Relaxed crystal structures

Lu2YO3F3 (P-3m1), relaxed in r2SCAN:
{"group": "P-3m1", "cell": {"a": 3.748, "c": 18.677}, "sites": [["Y", "2d", "1/3", "2/3", 0.4232], ["Lu", "2c", 0, 0, 0.238], ["Lu", "2d", "1/3", "2/3", 0.909], ["O", "2d", "1/3", "2/3", 0.546], ["O", "2d", "1/3", "2/3", 0.7901], ["O", "2c", 0, 0, 0.1192], ["F", "2c", 0, 0, 0.3656], ["F", "2d", "1/3", "2/3", 0.2932], ["F", "2d", "1/3", "2/3", 0.0356]]}

YHfTaO6 (P-1), relaxed in r2SCAN:
{"group": "P-1", "cell": {"a": 5.109, "b": 8.201, "c": 5.241, "alpha": 87.57, "beta": 96.56, "gamma": 108.94}, "sites": [["Y", "2i", 0.0682, 0.1698, 0.2677], ["Ta", "2i", 0.5831, 0.1469, 0.7424], ["Hf", "2i", 0.2198, 0.4781, 0.7838], ["O", "2i", 0.2644, 0.984, 0.4847], ["O", "2i", 0.2862, 0.0234, 1.008], ["O", "2i", 0.3108, 0.2683, 0.6706], ["O", "2i", 0.3689, 0.4058, 0.1647], ["O", "2i", 0.8303, 0.338, 0.5015], ["O", "2i", 0.8449, 0.3218, 0.9813]]}

YHfTaO6 (C2/c), relaxed in r2SCAN:
{"group": "C2/c", "cell": {"a": 5.279, "b": 16.159, "c": 5.486, "beta": 103.78}, "sites": [["Y", "4e", 0, 0.0922, 0.25], ["Ta", "4e", 0.5, 0.0575, 0.75], ["Hf", "4e", 0, 0.2255, 0.75], ["O", "8f", 0.2705, 0.9848, 0.4726], ["O", "8f", 0.2494, 0.1408, 0.6264], ["O", "8f", 0.221, 0.1881, 0.1204]]}

YHfTaO6 (Cc), relaxed in r2SCAN:
{"group": "Cc", "cell": {"a": 5.249, "b": 15.188, "c": 5.571, "beta": 89.51}, "sites": [["Y", "4a", 0.72, 0.7513, 0.25], ["Ta", "4a", 0.29, 0.9157, 0.3138], ["Hf", "4a", 0.784, 0.9158, 0.7007], ["O", "4a", 0.3992, 0.8381, 0.0826], ["O", "4a", 0.8983, 0.828, 0.9244], ["O", "4a", 1.008, 0.8436, 0.4397], ["O", "4a", 0.4943, 0.8419, 0.5623], ["O", "4a", 0.1171, 0.0062, 0.1297], ["O", "4a", 0.599, 0.0129, 0.8823]]}

YHfTaO6 (Pc), relaxed in r2SCAN:
{"group": "Pc", "cell": {"a": 7.969, "b": 5.436, "c": 5.187, "beta": 106.59}, "sites": [["Y", "2a", 0, 0.2497, 0.73], ["Ta", "2a", 0.3392, 0.3045, 0.4457], ["Hf", "2a", 0.6879, 0.7676, 0.6118], ["O", "2a", 0.1725, 0.081, 0.4749], ["O", "2a", 0.1872, 0.4351, 0.1008], ["O", "2a", 0.516, 0.1273, 0.3504], ["O", "2a", 0.4717, 0.6232, 0.3288], ["O", "2a", 0.8165, 0.523, 0.8915], ["O", "2a", 0.8281, 0.9709, 0.4179]]}

YHfTaO6 (Pc), relaxed in r2SCAN:
{"group": "Pc", "cell": {"a": 8.445, "b": 5.313, "c": 5.298, "beta": 113.16}, "sites": [["Y", "2a", 0, 0.2533, 0.73], ["Ta", "2a", 0.3344, 0.3041, 0.5132], ["Hf", "2a", 0.6969, 0.7753, 0.5369], ["O", "2a", 0.1718, 0.0726, 0.5139], ["O", "2a", 0.1804, 0.4374, 0.1382], ["O", "2a", 0.5279, 0.0992, 0.5703], ["O", "2a", 0.4628, 0.6013, 0.4053], ["O", "2a", 0.8066, 0.5037, 0.8518], ["O", "2a", 0.8363, 1.0015, 0.3852]]}

LuYWO6 (P-1), relaxed in r2SCAN:
{"group": "P-1", "cell": {"a": 7.357, "b": 5.331, "c": 6.214, "alpha": 111.87, "beta": 102.86, "gamma": 93.34}, "sites": [["Y", "1a", 0, 0, 0], ["Y", "1d", 0.5, 0, 0], ["Lu", "2i", 0.3202, 0.6357, 0.3401], ["W", "2i", 0.7837, 0.6413, 0.2851], ["O", "2i", 0.03, 0.752, 0.3044], ["O", "2i", 0.8684, 0.6954, 0.6098], ["O", "2i", 0.7671, 0.2848, 0.0253], ["O", "2i", 0.6124, 0.9007, 0.354], ["O", "2i", 0.7419, 0.7449, 1.0007], ["O", "2i", 0.5769, 0.4044, 0.3167]]}

YHfTaO6 (P-1), relaxed in r2SCAN:
{"group": "P-1", "cell": {"a": 8.011, "b": 5.379, "c": 5.187, "alpha": 93.38, "beta": 106.73, "gamma": 87.92}, "sites": [["Ta", "2i", -0.0091, 0.3014, 0.7429], ["Hf", "2i", 0.3571, 0.7591, 0.9312], ["Y", "2i", 0.335, 0.2399, 0.4486], ["O", "2i", 0.1603, 0.0641, 0.6986], ["O", "2i", 0.1969, 0.858, 0.1972], ["O", "2i", 0.116, 0.3678, 0.1166], ["O", "2i", 0.1571, 0.563, 0.6244], ["O", "2i", 0.483, 0.5124, 0.2287], ["O", "2i", 0.5043, 1.0231, 0.2383]]}

YHf2O5F (Pc), relaxed in r2SCAN:
{"group": "Pc", "cell": {"a": 8.297, "b": 5.164, "c": 5.273, "beta": 110.24}, "sites": [["Y", "2a", 0, 0.2312, 0.83], ["Hf", "2a", 0.3634, 0.2109, 0.5703], ["Hf", "2a", 0.6855, 0.7571, 0.6703], ["F", "2a", 0.136, 0.5807, 0.0382], ["O", "2a", 0.1952, 0.0398, 0.2241], ["O", "2a", 0.4521, 0.5621, 0.452], ["O", "2a", 0.5218, -0.0408, 0.8699], ["O", "2a", 0.8019, 0.5049, 0.9873], ["O", "2a", 0.8343, 1.0103, 0.9921]]}
